Relaxed structures: Pm-3m PrHg(100) on Fm-3m BaF2(111)

8 cells of PrHg(100) on 7 of BaF2(111), with [001] along [1-21]; the film is strained by −0.4% and −1.5% in the plane and +1.6% along its normal. The learned potential PET-MAD placed the film on the substrate, for up to three pairs of terminations. DFT then relaxed up to 6 Å on each side of the interface, with the rest of the substrate held and the rest of the film rigid, and the same atoms of each slab alone.

The interface (42 Ba, 84 F, 32 Hg and 32 Pr atoms), relaxed in r2SCAN+rVV10:
190
Lattice="0 7.5386 0 -15.2334 -3.7693 0 0 0 50.4" pbc="T T F"
F -13.057 -0.002 7.152
F -8.704 -0.002 7.152
F -4.352 -0.002 7.152
F -10.881 3.768 7.152
F -6.528 3.768 7.152
F -2.176 3.768 7.152
F 0 7.537 7.152
Ba -13.06 -2.518 7.977
Ba -10.884 1.251 7.977
Ba -6.532 1.251 7.977
Ba -2.179 1.251 7.977
Ba -8.708 5.02 7.977
Ba -4.355 5.02 7.977
Ba -0.003 5.02 7.977
F -10.882 -1.26 8.885
F -6.529 -1.26 8.885
F -13.058 2.509 8.885
F -8.706 2.509 8.885
F -4.353 2.509 8.885
F -0.001 2.509 8.885
F -2.177 6.278 8.885
F -13.056 -2.511 10.622
F -10.88 1.258 10.622
F -6.528 1.258 10.622
F -2.175 1.258 10.622
F -8.704 5.028 10.622
F -4.352 5.027 10.622
F 0.001 5.027 10.622
Ba -10.886 -1.257 11.531
Ba -6.533 -1.257 11.531
Ba -13.062 2.512 11.531
Ba -8.709 2.512 11.531
Ba -4.357 2.512 11.531
Ba -0.005 2.512 11.531
Ba -2.181 6.282 11.531
F -13.057 0 12.432
F -8.705 0 12.432
F -4.352 0 12.432
F 0 0 12.432
F -10.881 3.769 12.432
F -6.529 3.769 12.432
F -2.176 3.769 12.432
F -10.881 -1.256 14.209
F -6.529 -1.256 14.209
F -13.057 2.513 14.209
F -8.705 2.513 14.209
F -4.352 2.513 14.209
F 0 2.513 14.209
F -2.176 6.282 14.209
Ba -13.057 0 15.098
Ba -8.705 0 15.098
Ba -4.352 0 15.098
Ba 0 0 15.098
Ba -10.881 3.769 15.098
Ba -6.529 3.769 15.098
Ba -2.176 3.769 15.098
F -13.057 -2.513 15.986
F -10.881 1.256 15.986
F -6.529 1.256 15.986
F -2.176 1.256 15.986
F -8.705 5.026 15.986
F -4.352 5.026 15.986
F 0 5.026 15.986
F -13.057 0 17.763
F -8.705 0 17.763
F -4.352 0 17.763
F 0 0 17.763
F -10.881 3.769 17.763
F -6.529 3.769 17.763
F -2.176 3.769 17.763
Ba -13.057 -2.513 18.651
Ba -10.881 1.256 18.651
Ba -6.529 1.256 18.651
Ba -2.176 1.256 18.651
Ba -8.705 5.026 18.651
Ba -4.352 5.026 18.651
Ba 0 5.026 18.651
F -10.881 -1.256 19.54
F -6.529 -1.256 19.54
F -13.057 2.513 19.54
F -8.705 2.513 19.54
F -4.352 2.513 19.54
F 0 2.513 19.54
F -2.176 6.282 19.54
F -13.057 -2.513 21.317
F -10.881 1.256 21.317
F -6.529 1.256 21.317
F -2.176 1.256 21.317
F -8.705 5.026 21.317
F -4.352 5.026 21.317
F 0 5.026 21.317
Ba -10.875 -1.267 22.181
Ba -6.516 -1.254 22.194
Ba -13.07 2.515 22.195
Ba -8.712 2.502 22.181
Ba -4.331 2.52 22.247
Ba -0.021 2.519 22.248
Ba -2.176 6.272 22.23
F -13.052 -0.011 23.087
F -8.693 -0.015 23.08
F -10.894 3.755 23.081
F -6.534 3.759 23.083
F -4.336 0.005 23.156
F -0.016 0.005 23.158
F -2.176 3.792 23.189
F -10.844 -1.303 24.827
F -6.507 -1.268 24.848
F -8.742 2.466 24.825
F -13.079 2.501 24.85
F -4.329 2.535 24.947
F -0.021 2.535 24.949
F -2.174 6.283 24.938
Ba -8.659 -0.054 25.733
Ba -12.963 -0.036 25.72
Ba -10.926 3.715 25.734
Ba -6.621 3.733 25.716
Ba -4.336 -0.006 25.821
Ba -0.015 7.534 25.825
Ba -2.176 3.856 25.998
F -13.091 -2.518 26.713
F -10.752 1.231 26.679
F -6.493 1.252 26.707
F -8.83 4.999 26.674
F -14.959 1.28 26.76
F -2.177 1.302 26.831
F -4.623 5.047 26.754
Pr -10.421 1.236 29.119
Pr -14.211 1.306 29.117
Pr -9.15 4.994 29.114
Pr -5.372 5.077 29.112
Pr -13.015 -2.442 29.161
Pr -6.561 1.333 29.154
Pr -2.183 1.297 29.254
Pr -2.181 5.094 30.196
Hg -4.361 -0.227 31.012
Hg -4.334 2.863 31.037
Hg -0.025 2.858 31.032
Hg 0 7.311 30.998
Hg -7.796 -0.645 31.266
Hg -11.821 -0.512 31.348
Hg -11.805 3.103 31.275
Hg -7.78 3.237 31.353
Pr -13.7 1.311 33.082
Pr -9.757 1.306 33.112
Pr -2.179 1.289 33.121
Pr -9.843 5.081 33.099
Pr -5.91 5.09 33.074
Pr -13.601 -2.478 33.31
Pr -5.994 1.298 33.317
Pr -2.186 5.066 33.335
Hg -11.704 -0.583 35.121
Hg -7.896 -0.583 35.121
Hg -4.087 -0.583 35.121
Hg -11.704 3.186 35.121
Hg -7.896 3.186 35.121
Hg -4.087 3.186 35.121
Hg -0.279 3.186 35.121
Hg -0.279 6.955 35.121
Pr -13.608 -2.468 37.065
Pr -13.608 1.302 37.065
Pr -9.8 1.301 37.065
Pr -5.992 1.302 37.065
Pr -2.183 1.302 37.065
Pr -9.8 5.071 37.065
Pr -5.992 5.071 37.065
Pr -2.183 5.071 37.065
Hg -11.695 -0.581 39.098
Hg -7.886 -0.581 39.098
Hg -4.078 -0.581 39.098
Hg -11.695 3.189 39.098
Hg -7.886 3.189 39.098
Hg -4.078 3.189 39.098
Hg -0.27 3.189 39.098
Hg -0.27 6.958 39.098
Pr -13.601 -2.475 41.1
Pr -13.601 1.295 41.1
Pr -9.793 1.295 41.1
Pr -5.985 1.295 41.1
Pr -2.176 1.295 41.1
Pr -9.793 5.064 41.1
Pr -5.985 5.064 41.1
Pr -2.176 5.064 41.1
Hg -11.696 -0.592 42.946
Hg -7.887 -0.592 42.946
Hg -4.079 -0.592 42.946
Hg -11.696 3.178 42.946
Hg -7.887 3.178 42.946
Hg -4.079 3.178 42.946
Hg -0.271 3.178 42.946
Hg -0.271 6.947 42.946

The strained slab of Pm-3m PrHg(100) alone (32 Hg and 32 Pr atoms), relaxed in r2SCAN+rVV10:
64
Lattice="0 7.5386 0 -15.2334 -3.7693 0 0 0 26.88" pbc="T T F"
Pr -13.604 -2.495 6.801
Pr -13.604 1.274 6.801
Pr -9.795 1.274 6.801
Pr -5.987 1.274 6.801
Pr -2.179 1.274 6.801
Pr -9.795 5.044 6.801
Pr -5.987 5.044 6.801
Pr -2.179 5.044 6.801
Hg -11.701 -0.609 8.518
Hg -7.892 -0.609 8.518
Hg -4.084 -0.609 8.518
Hg -11.701 3.16 8.518
Hg -7.892 3.16 8.518
Hg -4.084 3.16 8.518
Hg -0.276 3.16 8.518
Hg -0.276 6.93 8.518
Pr -13.608 -2.492 10.587
Pr -13.608 1.277 10.587
Pr -9.799 1.277 10.587
Pr -5.991 1.277 10.587
Pr -2.183 1.277 10.587
Pr -9.799 5.047 10.587
Pr -5.991 5.047 10.587
Pr -2.183 5.047 10.587
Hg -11.704 -0.607 12.501
Hg -7.896 -0.607 12.501
Hg -4.088 -0.607 12.501
Hg -11.704 3.162 12.501
Hg -7.896 3.162 12.501
Hg -4.088 3.162 12.501
Hg -0.279 3.162 12.501
Hg -0.279 6.932 12.501
Pr -13.608 -2.492 14.444
Pr -13.608 1.278 14.444
Pr -9.8 1.278 14.444
Pr -5.992 1.278 14.444
Pr -2.183 1.278 14.444
Pr -9.8 5.047 14.444
Pr -5.992 5.047 14.444
Pr -2.183 5.047 14.444
Hg -11.695 -0.604 16.477
Hg -7.886 -0.604 16.477
Hg -4.078 -0.605 16.477
Hg -11.695 3.165 16.477
Hg -7.886 3.165 16.477
Hg -4.078 3.165 16.477
Hg -0.27 3.165 16.477
Hg -0.27 6.934 16.477
Pr -13.601 -2.499 18.479
Pr -13.601 1.271 18.479
Pr -9.793 1.271 18.479
Pr -5.985 1.271 18.479
Pr -2.176 1.271 18.479
Pr -9.793 5.04 18.479
Pr -5.985 5.04 18.479
Pr -2.176 5.04 18.479
Hg -11.696 -0.615 20.325
Hg -7.888 -0.615 20.325
Hg -4.079 -0.615 20.325
Hg -11.696 3.154 20.325
Hg -7.888 3.154 20.325
Hg -4.079 3.154 20.325
Hg -0.271 3.154 20.325
Hg -0.271 6.923 20.325

The interface (42 Ba, 84 F, 32 Hg and 32 Pr atoms), relaxed in r2SCAN+rVV10:
190
Lattice="0 7.5386 0 -15.2334 -3.7693 0 0 0 50.4" pbc="T T F"
F -13.057 -0.002 7.29
F -8.704 -0.002 7.29
F -4.352 -0.002 7.29
F -10.881 3.768 7.29
F -6.528 3.768 7.29
F -2.176 3.768 7.29
F 0 7.537 7.29
Ba -13.06 -2.518 8.115
Ba -10.884 1.251 8.115
Ba -6.532 1.251 8.115
Ba -2.179 1.251 8.115
Ba -8.708 5.02 8.115
Ba -4.355 5.02 8.115
Ba -0.003 5.02 8.115
F -10.882 -1.26 9.023
F -6.529 -1.26 9.023
F -13.058 2.509 9.023
F -8.706 2.509 9.023
F -4.353 2.509 9.023
F -0.001 2.509 9.023
F -2.177 6.278 9.023
F -13.056 -2.511 10.759
F -10.88 1.258 10.759
F -6.528 1.258 10.759
F -2.175 1.258 10.759
F -8.704 5.028 10.759
F -4.352 5.027 10.759
F 0.001 5.027 10.759
Ba -10.886 -1.257 11.669
Ba -6.533 -1.257 11.669
Ba -13.062 2.512 11.669
Ba -8.709 2.512 11.669
Ba -4.357 2.512 11.669
Ba -0.005 2.512 11.669
Ba -2.181 6.282 11.669
F -13.057 0 12.57
F -8.705 0 12.57
F -4.352 0 12.57
F 0 0 12.57
F -10.881 3.769 12.57
F -6.529 3.769 12.57
F -2.176 3.769 12.57
F -10.881 -1.256 14.347
F -6.529 -1.256 14.347
F -13.057 2.513 14.347
F -8.705 2.513 14.347
F -4.352 2.513 14.347
F 0 2.513 14.347
F -2.176 6.282 14.347
Ba -13.057 0 15.235
Ba -8.705 0 15.235
Ba -4.352 0 15.235
Ba 0 0 15.235
Ba -10.881 3.769 15.235
Ba -6.529 3.769 15.235
Ba -2.176 3.769 15.235
F -13.057 -2.513 16.124
F -10.881 1.256 16.124
F -6.529 1.256 16.124
F -2.176 1.256 16.124
F -8.705 5.026 16.124
F -4.352 5.026 16.124
F 0 5.026 16.124
F -13.057 0 17.9
F -8.705 0 17.9
F -4.352 0 17.9
F 0 0 17.9
F -10.881 3.769 17.9
F -6.529 3.769 17.9
F -2.176 3.769 17.9
Ba -13.057 -2.513 18.789
Ba -10.881 1.256 18.789
Ba -6.529 1.256 18.789
Ba -2.176 1.256 18.789
Ba -8.705 5.026 18.789
Ba -4.352 5.026 18.789
Ba 0 5.026 18.789
F -10.881 -1.256 19.677
F -6.529 -1.256 19.677
F -13.057 2.513 19.677
F -8.705 2.513 19.677
F -4.352 2.513 19.677
F 0 2.513 19.677
F -2.176 6.282 19.677
F -13.057 -2.513 21.454
F -10.881 1.256 21.454
F -6.529 1.256 21.454
F -2.176 1.256 21.454
F -8.705 5.026 21.454
F -4.352 5.026 21.454
F 0 5.026 21.454
Ba -4.352 2.516 22.348
Ba 0.001 2.515 22.349
Ba -10.881 -1.254 22.353
Ba -6.529 -1.256 22.357
Ba -13.056 2.514 22.355
Ba -8.704 2.515 22.351
Ba -2.175 6.283 22.358
F -15.231 -3.763 23.266
F -13.057 0.002 23.267
F -8.706 0.006 23.266
F -4.352 0.006 23.264
F -10.88 3.774 23.267
F -6.528 3.768 23.267
F -2.175 3.767 23.266
F -6.529 -1.251 25.006
F -15.227 -1.245 25.002
F -10.88 -1.244 25.006
F -13.052 2.522 25.007
F -8.707 2.525 25.005
F -4.351 2.525 25
F -2.172 6.286 25.006
Ba -15.227 -3.746 25.909
Ba -13.06 0.002 25.913
Ba -8.707 0.021 25.911
Ba -4.351 0.026 25.905
Ba -10.874 3.781 25.913
Ba -6.524 3.762 25.914
Ba -2.175 3.758 25.913
F -13.033 -2.5 26.719
F -10.901 1.277 26.715
F -6.538 1.262 26.703
F -2.167 1.258 26.701
F -8.686 5.048 26.687
F -4.345 5.046 26.662
F -0.006 5.048 26.679
Hg -11.856 -1.919 29.239
Hg -11.9 1.737 29.214
Hg -4.272 5.317 29.204
Hg -0.516 5.34 29.197
Hg -8.064 5.399 29.21
Hg -8.093 1.949 29.271
Hg -4.259 2.03 29.304
Hg -0.447 2.003 29.287
Pr -6.162 -0.127 30.906
Pr -2.373 -0.124 30.883
Pr -13.821 3.64 30.967
Pr -9.943 -0.131 31.058
Pr -10.03 3.671 31.137
Pr -13.754 -0.084 31.19
Pr -6.193 3.719 31.232
Pr -2.352 3.722 31.268
Hg -8.065 1.722 33.015
Hg -4.271 1.659 32.982
Hg -0.462 1.671 32.992
Hg -11.904 -1.999 33.05
Hg -8.079 -1.887 33.08
Hg -11.887 1.833 33.066
Hg -4.276 5.718 33.069
Hg -0.459 5.702 33.067
Pr -13.792 -0.07 34.989
Pr -9.984 -0.07 34.989
Pr -6.176 -0.07 34.989
Pr -2.367 -0.07 34.989
Pr -13.792 3.7 34.989
Pr -9.984 3.7 34.989
Pr -6.176 3.7 34.989
Pr -2.367 3.7 34.989
Hg -11.888 -1.954 36.933
Hg -8.08 -1.954 36.933
Hg -11.888 1.815 36.933
Hg -8.08 1.815 36.933
Hg -4.271 1.815 36.933
Hg -0.463 1.815 36.933
Hg -4.271 5.584 36.933
Hg -0.463 5.584 36.933
Pr -13.791 -0.071 38.915
Pr -9.983 -0.071 38.915
Pr -6.175 -0.071 38.915
Pr -2.366 -0.071 38.915
Pr -13.791 3.698 38.915
Pr -9.983 3.698 38.915
Pr -6.175 3.698 38.915
Pr -2.366 3.698 38.915
Hg -11.883 -1.959 41.039
Hg -8.074 -1.959 41.039
Hg -11.883 1.81 41.039
Hg -8.074 1.81 41.039
Hg -4.266 1.81 41.039
Hg -0.458 1.81 41.039
Hg -4.266 5.58 41.039
Hg -0.458 5.58 41.039
Pr -13.788 -0.078 42.87
Pr -9.979 -0.078 42.87
Pr -6.171 -0.078 42.87
Pr -2.363 -0.078 42.87
Pr -13.788 3.692 42.87
Pr -9.979 3.692 42.87
Pr -6.171 3.692 42.87
Pr -2.363 3.692 42.87

The strained slab of Pm-3m PrHg(100) alone (32 Hg and 32 Pr atoms), relaxed in r2SCAN+rVV10:
64
Lattice="0 7.5386 0 -15.2334 -3.7693 0 0 0 26.88" pbc="T T F"
Hg -11.632 -1.974 6.705
Hg -8.323 -1.952 6.709
Hg -4.021 1.747 6.712
Hg -8.32 1.835 6.709
Hg -0.708 1.751 6.712
Hg -11.634 1.859 6.707
Hg -4.016 5.676 6.713
Hg -0.703 5.672 6.711
Pr -13.801 -0.057 8.256
Pr -6.201 -0.059 8.338
Pr -6.141 3.712 8.279
Pr -13.768 3.712 8.351
Pr -9.992 -0.056 8.716
Pr -9.97 3.71 8.737
Pr -2.365 3.712 8.686
Pr -2.358 -0.057 8.773
Hg -7.916 -1.952 10.441
Hg -12.049 -1.913 10.442
Hg -12.051 1.802 10.44
Hg -7.913 1.842 10.438
Hg -4.434 1.851 10.442
Hg -0.294 1.871 10.433
Hg -4.432 5.575 10.444
Hg -0.293 5.559 10.433
Pr -13.795 -0.054 12.445
Pr -9.986 -0.054 12.445
Pr -6.178 -0.054 12.445
Pr -2.369 -0.054 12.445
Pr -13.795 3.715 12.445
Pr -9.986 3.715 12.445
Pr -6.178 3.715 12.445
Pr -2.369 3.715 12.445
Hg -11.89 -1.939 14.389
Hg -8.082 -1.939 14.389
Hg -11.89 1.83 14.389
Hg -8.082 1.83 14.389
Hg -4.274 1.83 14.389
Hg -0.465 1.83 14.389
Hg -4.274 5.6 14.389
Hg -0.465 5.6 14.389
Pr -13.793 -0.055 16.37
Pr -9.985 -0.055 16.37
Pr -6.177 -0.055 16.37
Pr -2.368 -0.055 16.37
Pr -13.793 3.714 16.37
Pr -9.985 3.714 16.37
Pr -6.177 3.714 16.37
Pr -2.368 3.714 16.37
Hg -11.885 -1.944 18.495
Hg -8.076 -1.944 18.495
Hg -11.885 1.826 18.495
Hg -8.076 1.826 18.495
Hg -4.268 1.826 18.495
Hg -0.46 1.826 18.495
Hg -4.268 5.595 18.495
Hg -0.46 5.595 18.495
Pr -13.79 -0.062 20.326
Pr -9.982 -0.062 20.326
Pr -6.173 -0.062 20.326
Pr -2.365 -0.062 20.326
Pr -13.79 3.707 20.326
Pr -9.982 3.707 20.326
Pr -6.173 3.707 20.326
Pr -2.365 3.707 20.326
